Relaxed surfaces of Cu3Al2 (Cmcm)

Miller indices refer to the conventional cell with roughly a = 13.3 Å, b = 4.5 Å, c = 4.2 Å. A slab's termination, or an adsorbate's site, needn't be the most stable one. Unless it was free, the lattice is the bulk crystal's, which may come from another functional.

A (001) slab (8 Al and 12 Cu atoms), relaxed in RPBE:
20
Lattice="4.5696 0 0 2.2848 6.7873 0 0 0 20.6213" pbc="T T F"
Al 3.143 1.426 6.941
Al 5.428 5.362 6.941
Cu 0.829 0 7.02
Cu 5.413 2.697 7.021
Cu 3.128 4.09 7.021
Al 1.383 1.421 9.184
Cu 3.686 2.701 9.225
Cu 1.402 4.086 9.225
Al 3.668 5.366 9.184
Cu 3.697 0 9.251
Cu 0.872 0 11.37
Al 3.186 1.421 11.438
Cu 5.453 2.701 11.396
Cu 3.168 4.086 11.396
Al 5.471 5.366 11.438
Cu 3.741 0 13.602
Cu 3.726 2.697 13.6
Cu 1.442 4.09 13.6
Al 1.426 1.426 13.68
Al 3.711 5.362 13.68

A (001) slab with Cl added as an adsorbate (16 Al, 1 Cl and 24 Cu atoms), relaxed in RPBE with the first 20 atoms held:
41
Lattice="2.2848 6.7873 0 -9.1391 0 0 0 0 20.6213" pbc="T T F"
Al -5.996 1.426 5.691
Al -1.426 1.426 5.691
Al -3.711 5.362 5.691
Al 0.859 5.362 5.691
Cu -8.31 0 5.77
Cu -3.741 0 5.77
Cu -3.726 2.697 5.771
Cu 0.843 2.697 5.771
Cu -6.011 4.09 5.771
Cu -1.442 4.09 5.771
Al -7.756 1.421 7.934
Al -3.186 1.421 7.934
Al -5.471 5.366 7.934
Al -0.901 5.366 7.934
Cu -5.442 0 8.001
Cu -0.872 0 8.001
Cu -5.453 2.701 7.975
Cu -0.883 2.701 7.975
Cu -7.737 4.086 7.975
Cu -3.168 4.086 7.975
Cu -8.291 0 10.108
Cu -3.71 2.691 10.138
Cu 0.87 2.689 10.142
Cu -1.425 4.091 10.144
Cu -1.435 6.773 10.118
Al -5.976 1.408 10.176
Al -1.404 1.422 10.183
Cu -5.99 4.101 10.208
Al -3.735 5.363 10.239
Al 0.875 5.368 10.174
Cu -5.385 2.674 12.32
Cu -0.82 2.687 12.336
Cu -7.675 4.091 12.306
Cu -3.103 4.067 12.323
Cu -3.103 6.778 12.341
Cu 1.481 6.774 12.318
Al -7.693 1.403 12.41
Al -3.12 1.411 12.433
Al -0.848 5.354 12.437
Al -5.371 5.338 12.924
Cl -5.464 5.195 15.102

A (001) slab with Cl added as an adsorbate (16 Al, 1 Cl and 24 Cu atoms), relaxed in RPBE with the first 20 atoms held:
41
Lattice="2.2848 6.7873 0 -9.1391 0 0 0 0 20.6213" pbc="T T F"
Al -5.996 1.426 5.691
Al -1.426 1.426 5.691
Al -3.711 5.362 5.691
Al 0.859 5.362 5.691
Cu -8.31 0 5.77
Cu -3.741 0 5.77
Cu -3.726 2.697 5.771
Cu 0.843 2.697 5.771
Cu -6.011 4.09 5.771
Cu -1.442 4.09 5.771
Al -7.756 1.421 7.934
Al -3.186 1.421 7.934
Al -5.471 5.366 7.934
Al -0.901 5.366 7.934
Cu -5.442 0 8.001
Cu -0.872 0 8.001
Cu -5.453 2.701 7.975
Cu -0.883 2.701 7.975
Cu -7.737 4.086 7.975
Cu -3.168 4.086 7.975
Cu -3.715 0.005 10.115
Cu -3.708 2.692 10.145
Cu -5.988 4.081 10.142
Cu -1.416 4.094 10.136
Cu -6.008 6.769 10.092
Al -6.016 1.411 10.24
Al -1.402 1.422 10.177
Cu 0.872 2.674 10.219
Al -3.686 5.369 10.18
Al 0.88 5.365 10.18
Cu -5.375 0.01 12.341
Cu -0.801 0.031 12.312
Cu -5.388 2.72 12.327
Cu -0.81 2.706 12.32
Cu -7.661 4.125 12.327
Cu -3.104 4.096 12.33
Al -3.124 1.44 12.44
Al -5.401 5.402 12.395
Al -0.84 5.377 12.423
Al -7.651 1.449 12.944
Cl -7.711 1.554 15.123

A (001) slab with Cl added as an adsorbate (16 Al, 1 Cl and 24 Cu atoms), relaxed in RPBE with the first 20 atoms held:
41
Lattice="2.2848 6.7873 0 -9.1391 0 0 0 0 20.6213" pbc="T T F"
Al -5.996 1.426 5.691
Al -1.426 1.426 5.691
Al -3.711 5.362 5.691
Al 0.859 5.362 5.691
Cu -8.31 0 5.77
Cu -3.741 0 5.77
Cu -3.726 2.697 5.771
Cu 0.843 2.697 5.771
Cu -6.011 4.09 5.771
Cu -1.442 4.09 5.771
Al -7.756 1.421 7.934
Al -3.186 1.421 7.934
Al -5.471 5.366 7.934
Al -0.901 5.366 7.934
Cu -5.442 0 8.001
Cu -0.872 0 8.001
Cu -5.453 2.701 7.975
Cu -0.883 2.701 7.975
Cu -7.737 4.086 7.975
Cu -3.168 4.086 7.975
Cu -3.719 2.697 10.136
Cu 0.851 2.697 10.145
Cu -6.007 4.093 10.141
Cu -1.434 4.079 10.136
Cu -5.981 6.783 10.098
Al -5.988 1.432 10.158
Al -1.417 1.43 10.202
Al -3.699 5.35 10.171
Al 0.86 5.355 10.191
Cu -1.417 6.782 10.28
Cu -5.512 0.005 12.266
Cu -0.758 0.002 12.257
Cu -5.398 2.701 12.307
Cu -7.681 4.088 12.334
Cu -3.113 4.082 12.324
Al -7.707 1.449 12.44
Cu -0.824 2.704 12.357
Al -5.425 5.341 12.436
Al -0.832 5.283 12.546
Al -3.111 1.499 12.55
Cl -3.285 0.004 14.484

A (001) slab (16 Al and 24 Cu atoms), relaxed in RPBE with the first 20 atoms held:
40
Lattice="2.2848 6.7873 0 -9.1391 0 0 0 0 20.6213" pbc="T T F"
Al -5.996 1.426 5.691
Al -1.426 1.426 5.691
Al -3.711 5.362 5.691
Al 0.859 5.362 5.691
Cu -8.31 0 5.77
Cu -3.741 0 5.77
Cu -3.726 2.697 5.771
Cu 0.843 2.697 5.771
Cu -6.011 4.09 5.771
Cu -1.442 4.09 5.771
Al -7.756 1.421 7.934
Al -3.186 1.421 7.934
Al -5.471 5.366 7.934
Al -0.901 5.366 7.934
Cu -5.442 0 8.001
Cu -0.872 0 8.001
Cu -5.453 2.701 7.975
Cu -0.883 2.701 7.975
Cu -7.737 4.086 7.975
Cu -3.168 4.086 7.975
Cu -5.979 4.084 10.144
Cu -1.414 4.083 10.145
Cu -5.991 6.778 10.121
Cu -1.423 6.777 10.119
Al -5.961 1.412 10.185
Al -1.395 1.412 10.186
Cu -3.694 2.692 10.152
Cu 0.874 2.693 10.153
Al -3.683 5.364 10.192
Al 0.888 5.364 10.187
Cu -5.41 2.696 12.344
Cu -0.851 2.696 12.345
Cu -7.698 4.092 12.342
Cu -3.111 6.785 12.35
Cu 1.45 6.785 12.349
Al -7.712 1.421 12.422
Al -3.142 1.419 12.435
Cu -3.129 4.087 12.351
Al -5.432 5.36 12.43
Al -0.863 5.358 12.431
